Relaxed structures from a DFT study of MoOCl4 adsorbed on dried amorphous SiO2, with strained, exposed Si and 1.4 free OH per nm²

They can include metastable forms and reference structures, such as a clean host or a free molecule. Learned potentials proposed many of the starting structures, and made any amorphous part.

A slab (Cl4H8MoO59Si29), relaxed in r2SCAN+rVV10 with the first 34 atoms held:
101
Lattice="12.0481 0 0 -0.1842 12.0409 0 0 0 31" pbc="T T F"
H 6.495 8.504 5
H 1.397 2.37 5.221
H 5.891 4.253 5.189
H 11.44 11.547 5.236
O 0.269 11.591 5.618
O 0.771 2.226 5.933
O 8.161 3.645 6.092
H 10.633 4.226 6.212
Si 6.606 3.958 6.436
Si 6.571 8.685 6.449
Si 0.771 0.764 6.654
O 7.192 10.182 6.744
H 2.94 4.14 6.884
Si 9.444 3.98 7.027
O 5.941 2.668 7.147
O 7.549 7.546 7.092
O 5.076 8.57 7.086
O 2.237 0.405 7.21
O 6.488 5.182 7.481
O 9.145 0.083 7.704
O 11.695 0.874 7.784
O 9.067 5.368 7.81
O 3.884 10.753 7.875
O 9.703 2.679 7.951
Si 7.654 6.183 7.968
Si 7.948 10.878 8
Si 3.326 0.06 8.346
Si 10.2 1.178 8.301
Si 4.285 9.267 8.312
O 8.806 9.659 8.647
O 2.967 8.441 8.835
O 6.863 11.426 9.101
O 5.329 9.28 9.562
O 2.308 11.819 9.685
Si 2.953 4.288 8.363
O 3.068 5.879 8.53
Si 5.335 2.51 8.63
O 4.494 1.135 8.654
O 4.305 3.679 9.009
O 1.71 3.651 9.223
O 7.391 6.422 9.548
O 6.608 2.698 9.61
Si 2.873 7.041 9.607
O 10.446 1.066 9.891
Si 9.171 9.529 10.244
O 1.421 6.803 10.285
O 10.654 10.089 10.536
O 9.203 3.238 10.592
Si 7.737 2.551 10.729
O 4.112 7.124 10.665
Si 7.122 11.628 10.676
O 8.089 0.981 10.838
Si 1.36 3.309 10.788
O 9.035 8.011 10.778
Si 10.439 2.235 11.011
O 11.817 3.07 10.979
Si 7.746 7.045 10.995
Si 5.052 8.431 10.956
O 8.074 10.394 11.079
Si 2.054 0.308 11.159
O 2.14 1.944 11.231
O 6.472 7.914 11.518
O 0.328 11.94 11.452
O 1.758 4.624 11.694
O 5.848 11.854 11.661
Si 1.204 6.17 11.764
Si 11.387 10.712 11.849
O 4.308 9.389 12.013
O 7.175 3.051 12.134
O 8.074 5.937 12.126
O 11.72 6.156 12.305
O 2.842 11.652 12.258
O 0.315 9.544 12.413
O 10.135 1.61 12.48
O 1.951 7.283 12.711
O 10.216 11.208 12.865
Si 3.618 10.444 13.026
Si 6.276 0.078 13.282
Si 9.434 0.433 13.416
Si 1.213 8.594 13.373
O 7.725 11.763 13.398
Si 7.397 2.746 13.696
Si 8.242 5.76 13.742
O 6.163 1.62 13.88
Si 11.403 6.407 13.904
O 2.47 9.571 13.864
O 4.868 11.169 13.873
O 9.802 6.145 14.099
O 7.719 4.266 14.226
O 0.039 7.868 14.304
O 8.636 1.865 14.375
H 7.402 7.692 14.499
O 7.267 6.746 14.576
H 11.95 4.448 14.824
O 0.194 5.362 14.816
Cl 10.42 0.124 15.399
Cl 10.423 3.287 16.286
Cl 7.185 11.943 16.427
Mo 8.836 1.66 16.602
Cl 7.188 3.108 17.074
O 9.446 1.187 18.068

A slab (Cl4H8MoO59Si29), relaxed in r2SCAN+rVV10 with the first 34 atoms held:
101
Lattice="12.0481 0 0 -0.1842 12.0409 0 0 0 31" pbc="T T F"
H 6.495 8.504 5
H 1.397 2.37 5.221
H 5.891 4.253 5.189
H 11.44 11.547 5.236
O 0.269 11.591 5.618
O 0.771 2.226 5.933
O 8.161 3.645 6.092
H 10.633 4.226 6.212
Si 6.606 3.958 6.436
Si 6.571 8.685 6.449
Si 0.771 0.764 6.654
O 7.192 10.182 6.744
H 2.94 4.14 6.884
Si 9.444 3.98 7.027
O 5.941 2.668 7.147
O 7.549 7.546 7.092
O 5.076 8.57 7.086
O 2.237 0.405 7.21
O 6.488 5.182 7.481
O 9.145 0.083 7.704
O 11.695 0.874 7.784
O 9.067 5.368 7.81
O 3.884 10.753 7.875
O 9.703 2.679 7.951
Si 7.654 6.183 7.968
Si 7.948 10.878 8
Si 3.326 0.06 8.346
Si 10.2 1.178 8.301
Si 4.285 9.267 8.312
O 8.806 9.659 8.647
O 2.967 8.441 8.835
O 6.863 11.426 9.101
O 5.329 9.28 9.562
O 2.308 11.819 9.685
Si 2.975 4.296 8.356
O 3.065 5.888 8.529
Si 5.34 2.508 8.636
O 4.486 1.142 8.652
O 4.331 3.699 9.003
O 1.741 3.644 9.207
O 7.375 6.419 9.544
Si 2.86 7.043 9.611
O 6.588 2.66 9.653
O 10.473 1.083 9.868
O 1.408 6.801 10.292
Si 9.109 9.537 10.278
O 9.174 3.251 10.539
O 4.098 7.128 10.67
O 10.52 10.179 10.729
Si 7.07 11.63 10.682
O 8.121 0.943 10.832
Si 7.739 2.52 10.756
Si 1.374 3.326 10.768
O 9.011 8.002 10.781
Si 10.46 2.302 10.922
O 11.814 3.165 10.889
Si 7.739 7.015 10.996
Si 5.046 8.427 10.96
O 7.944 10.335 11.084
Si 2.035 0.296 11.163
O 2.097 1.936 11.225
O 0.319 11.914 11.5
O 6.447 7.852 11.552
O 5.798 11.938 11.648
O 1.798 4.629 11.68
Si 1.219 6.167 11.781
O 4.321 9.397 12.017
Si 11.341 10.762 12.012
O 8.069 5.873 12.1
O 7.238 2.964 12.202
O 10.207 1.599 12.335
O 2.837 11.647 12.25
O 11.759 6.1 12.378
O 0.219 9.546 12.545
O 1.952 7.313 12.698
Si 3.615 10.447 13.031
O 10.271 11.335 13.15
Si 9.345 0.523 13.241
Si 6.269 0.085 13.285
O 7.706 11.73 13.301
Si 1.201 8.587 13.42
Si 8.287 5.669 13.707
Si 7.552 2.64 13.765
H 6.659 7.199 13.808
O 2.457 9.584 13.858
O 4.858 11.186 13.865
O 6.27 1.58 14.001
Si 11.411 6.362 13.97
O 9.791 6.153 14.083
O 8.838 1.744 14.264
O 7.882 4.175 14.268
O 7.227 6.711 14.422
O 0.089 7.796 14.368
O 0.074 5.278 14.936
H 11.661 4.459 15.122
Cl 4.729 8.022 15.386
Cl 7.604 9.352 15.899
Cl 5.702 5.296 16.745
Mo 6.577 7.423 16.663
Cl 8.644 6.546 17.15
O 6.101 7.964 18.149

A slab (Cl4H8MoO59Si29), relaxed in r2SCAN+rVV10 with the first 34 atoms held:
101
Lattice="12.0481 0 0 -0.1842 12.0409 0 0 0 31" pbc="T T F"
H 6.495 8.504 5
H 1.397 2.37 5.221
H 5.891 4.253 5.189
H 11.44 11.547 5.236
O 0.269 11.591 5.618
O 0.771 2.226 5.933
O 8.161 3.645 6.092
H 10.633 4.226 6.212
Si 6.606 3.958 6.436
Si 6.571 8.685 6.449
Si 0.771 0.764 6.654
O 7.192 10.182 6.744
H 2.94 4.14 6.884
Si 9.444 3.98 7.027
O 5.941 2.668 7.147
O 7.549 7.546 7.092
O 5.076 8.57 7.086
O 2.237 0.405 7.21
O 6.488 5.182 7.481
O 9.145 0.083 7.704
O 11.695 0.874 7.784
O 9.067 5.368 7.81
O 3.884 10.753 7.875
O 9.703 2.679 7.951
Si 7.654 6.183 7.968
Si 7.948 10.878 8
Si 3.326 0.06 8.346
Si 10.2 1.178 8.301
Si 4.285 9.267 8.312
O 8.806 9.659 8.647
O 2.967 8.441 8.835
O 6.863 11.426 9.101
O 5.329 9.28 9.562
O 2.308 11.819 9.685
Si 2.95 4.29 8.367
O 3.049 5.881 8.55
Si 5.34 2.514 8.634
O 4.494 1.139 8.658
O 4.308 3.685 9.007
O 1.711 3.649 9.232
O 7.392 6.425 9.547
O 6.611 2.713 9.62
Si 2.865 7.048 9.624
O 10.455 1.054 9.881
Si 9.172 9.533 10.244
O 1.425 6.814 10.33
O 10.657 10.092 10.526
O 9.225 3.225 10.617
Si 7.749 2.554 10.736
O 4.109 7.136 10.678
Si 7.124 11.636 10.673
O 8.096 0.984 10.819
Si 1.368 3.308 10.799
O 9.034 8.015 10.782
Si 10.458 2.206 11.014
O 11.828 3.054 10.994
Si 7.746 7.048 10.995
Si 5.055 8.439 10.96
O 8.078 10.403 11.082
Si 2.061 0.312 11.159
O 2.157 1.946 11.235
O 6.475 7.92 11.52
O 0.334 11.948 11.451
O 1.77 4.619 11.709
O 5.854 11.881 11.662
Si 1.221 6.165 11.809
Si 11.416 10.696 11.833
O 4.325 9.406 12.021
O 8.063 5.934 12.124
O 7.198 3.039 12.153
O 0.385 9.534 12.333
O 2.855 11.665 12.257
O 10.173 1.498 12.44
O 11.748 6.129 12.381
O 1.97 7.275 12.759
O 10.258 11.138 12.893
Si 3.632 10.463 13.029
Si 6.292 0.095 13.283
Si 9.457 0.359 13.411
Si 1.234 8.615 13.365
O 7.727 11.767 13.4
Si 7.468 2.746 13.713
Si 8.23 5.779 13.742
O 6.249 1.618 13.935
O 2.485 9.593 13.867
O 4.88 11.196 13.875
Si 11.388 6.476 13.952
O 9.778 6.216 14.091
O 7.74 4.274 14.245
O 8.793 1.932 14.32
O 0.015 7.958 14.282
H 7.321 7.693 14.46
O 7.228 6.745 14.566
H 11.971 4.589 15.022
O 0.13 5.531 14.998
Cl 11.649 2.484 15.095
Cl 9.842 11.844 15.491
Mo 9.695 2.169 16.329
Cl 9.558 4.353 16.785
Cl 7.558 1.677 16.968
O 10.421 1.589 17.7

A slab (Cl4H8MoO59Si29), relaxed in r2SCAN+rVV10 with the first 34 atoms held:
101
Lattice="12.0481 0 0 -0.1842 12.0409 0 0 0 31" pbc="T T F"
H 6.495 8.504 5
H 1.397 2.37 5.221
H 5.891 4.253 5.189
H 11.44 11.547 5.236
O 0.269 11.591 5.618
O 0.771 2.226 5.933
O 8.161 3.645 6.092
H 10.633 4.226 6.212
Si 6.606 3.958 6.436
Si 6.571 8.685 6.449
Si 0.771 0.764 6.654
O 7.192 10.182 6.744
H 2.94 4.14 6.884
Si 9.444 3.98 7.027
O 5.941 2.668 7.147
O 7.549 7.546 7.092
O 5.076 8.57 7.086
O 2.237 0.405 7.21
O 6.488 5.182 7.481
O 9.145 0.083 7.704
O 11.695 0.874 7.784
O 9.067 5.368 7.81
O 3.884 10.753 7.875
O 9.703 2.679 7.951
Si 7.654 6.183 7.968
Si 7.948 10.878 8
Si 3.326 0.06 8.346
Si 10.2 1.178 8.301
Si 4.285 9.267 8.312
O 8.806 9.659 8.647
O 2.967 8.441 8.835
O 6.863 11.426 9.101
O 5.329 9.28 9.562
O 2.308 11.819 9.685
Si 2.978 4.293 8.353
O 3.075 5.885 8.518
Si 5.34 2.505 8.634
O 4.484 1.141 8.651
O 4.331 3.695 9.007
O 1.74 3.644 9.199
O 6.588 2.646 9.65
O 7.398 6.399 9.555
Si 2.864 7.04 9.598
O 10.464 1.073 9.869
O 1.401 6.803 10.255
Si 9.107 9.525 10.279
O 9.167 3.245 10.534
O 4.093 7.122 10.665
O 10.521 10.167 10.731
Si 7.068 11.622 10.682
Si 7.734 2.514 10.756
Si 1.361 3.323 10.755
O 9.013 7.995 10.786
O 8.117 0.936 10.851
Si 10.451 2.296 10.919
O 11.803 3.158 10.874
Si 7.741 7.003 11.02
Si 5.05 8.418 10.954
O 7.949 10.335 11.085
Si 2.027 0.294 11.16
O 2.088 1.936 11.22
O 6.447 7.854 11.524
O 0.311 11.914 11.497
O 5.79 11.929 11.642
O 1.756 4.635 11.667
Si 1.191 6.179 11.738
O 4.315 9.389 12.009
Si 11.333 10.761 12.012
O 7.228 2.964 12.194
O 8.077 5.888 12.151
O 10.208 1.602 12.338
O 11.721 6.15 12.31
O 2.822 11.64 12.255
O 0.221 9.559 12.565
O 1.937 7.306 12.671
Si 3.61 10.437 13.021
O 10.257 11.337 13.143
Si 9.328 0.525 13.23
Cl 4.6 4.845 13.157
Si 6.257 0.082 13.277
O 7.692 11.723 13.31
Si 1.202 8.578 13.414
Si 7.533 2.649 13.759
Si 8.284 5.694 13.771
Si 11.428 6.343 13.922
O 2.473 9.556 13.864
O 4.85 11.176 13.862
O 6.249 1.579 13.99
O 9.838 6.079 14.125
O 8.818 1.746 14.253
O 7.84 4.173 14.278
O 0.098 7.774 14.363
Cl 2.743 2.638 14.467
H 6.459 6.726 14.584
O 7.419 6.771 14.604
O 0.219 5.239 14.777
H 11.884 4.364 14.874
Mo 3.88 4.426 15.302
Cl 3.996 6.712 15.584
O 5.268 3.819 15.959
Cl 2.483 4.408 17.102

A slab (Cl4H8MoO59Si29), relaxed in r2SCAN+rVV10 with the first 34 atoms held:
101
Lattice="12.0481 0 0 -0.1842 12.0409 0 0 0 31" pbc="T T F"
H 6.495 8.504 5
H 1.397 2.37 5.221
H 5.891 4.253 5.189
H 11.44 11.547 5.236
O 0.269 11.591 5.618
O 0.771 2.226 5.933
O 8.161 3.645 6.092
H 10.633 4.226 6.212
Si 6.606 3.958 6.436
Si 6.571 8.685 6.449
Si 0.771 0.764 6.654
O 7.192 10.182 6.744
H 2.94 4.14 6.884
Si 9.444 3.98 7.027
O 5.941 2.668 7.147
O 7.549 7.546 7.092
O 5.076 8.57 7.086
O 2.237 0.405 7.21
O 6.488 5.182 7.481
O 9.145 0.083 7.704
O 11.695 0.874 7.784
O 9.067 5.368 7.81
O 3.884 10.753 7.875
O 9.703 2.679 7.951
Si 7.654 6.183 7.968
Si 7.948 10.878 8
Si 3.326 0.06 8.346
Si 10.2 1.178 8.301
Si 4.285 9.267 8.312
O 8.806 9.659 8.647
O 2.967 8.441 8.835
O 6.863 11.426 9.101
O 5.329 9.28 9.562
O 2.308 11.819 9.685
Si 2.937 4.29 8.367
O 4.469 1.156 8.649
Si 5.323 2.52 8.628
O 2.923 5.877 8.608
O 4.32 3.721 8.99
O 1.719 3.591 9.203
O 7.34 6.421 9.534
O 6.572 2.637 9.641
Si 2.831 7.072 9.66
O 10.484 1.105 9.875
Si 9.114 9.482 10.291
O 1.415 6.98 10.447
O 9.132 3.251 10.537
Si 7.714 2.493 10.747
O 4.096 7.119 10.683
Si 7.09 11.602 10.675
O 8.127 0.922 10.835
Si 1.334 3.345 10.774
O 8.977 7.944 10.794
O 10.536 10.073 10.816
Si 10.432 2.328 10.931
O 11.771 3.219 10.9
Si 5.044 8.427 10.939
Si 7.664 6.994 11.012
O 7.971 10.322 11.081
Si 2.032 0.293 11.166
O 2.007 1.932 11.242
O 6.437 7.917 11.531
O 1.787 4.685 11.632
O 0.373 11.767 11.558
O 5.806 11.881 11.628
Si 1.127 6.188 11.834
O 4.273 9.423 11.921
O 7.799 5.804 12.096
Si 11.316 10.707 12.108
O 7.17 2.899 12.182
O 11.607 5.944 12.186
O 2.923 11.746 12.232
O 10.198 1.633 12.35
O 0.094 9.488 12.832
Si 3.685 10.505 12.949
O 1.648 7.248 12.992
Si 9.314 0.572 13.241
O 10.246 11.383 13.173
Si 6.279 0.01 13.259
O 7.712 11.714 13.305
O 9.646 4.758 13.537
Si 8.124 5.335 13.624
Si 11.124 5.35 13.621
Si 1.288 8.72 13.614
Si 7.346 2.569 13.763
O 2.58 9.67 13.803
O 4.925 11.085 13.857
O 6.133 1.476 13.974
O 0.153 4.27 14.139
O 8.714 1.786 14.229
O 7.284 4.093 14.321
O 7.959 6.66 14.522
O 11.081 6.606 14.69
H 0.482 4.37 15.043
O 0.75 8.464 15.153
H 8.192 6.628 15.458
Cl 10 9.28 15.687
Mo 11.502 7.627 16.17
Cl 0.912 5.877 16.799
Cl 9.767 6.518 17.31
Cl 0.125 8.666 18.087
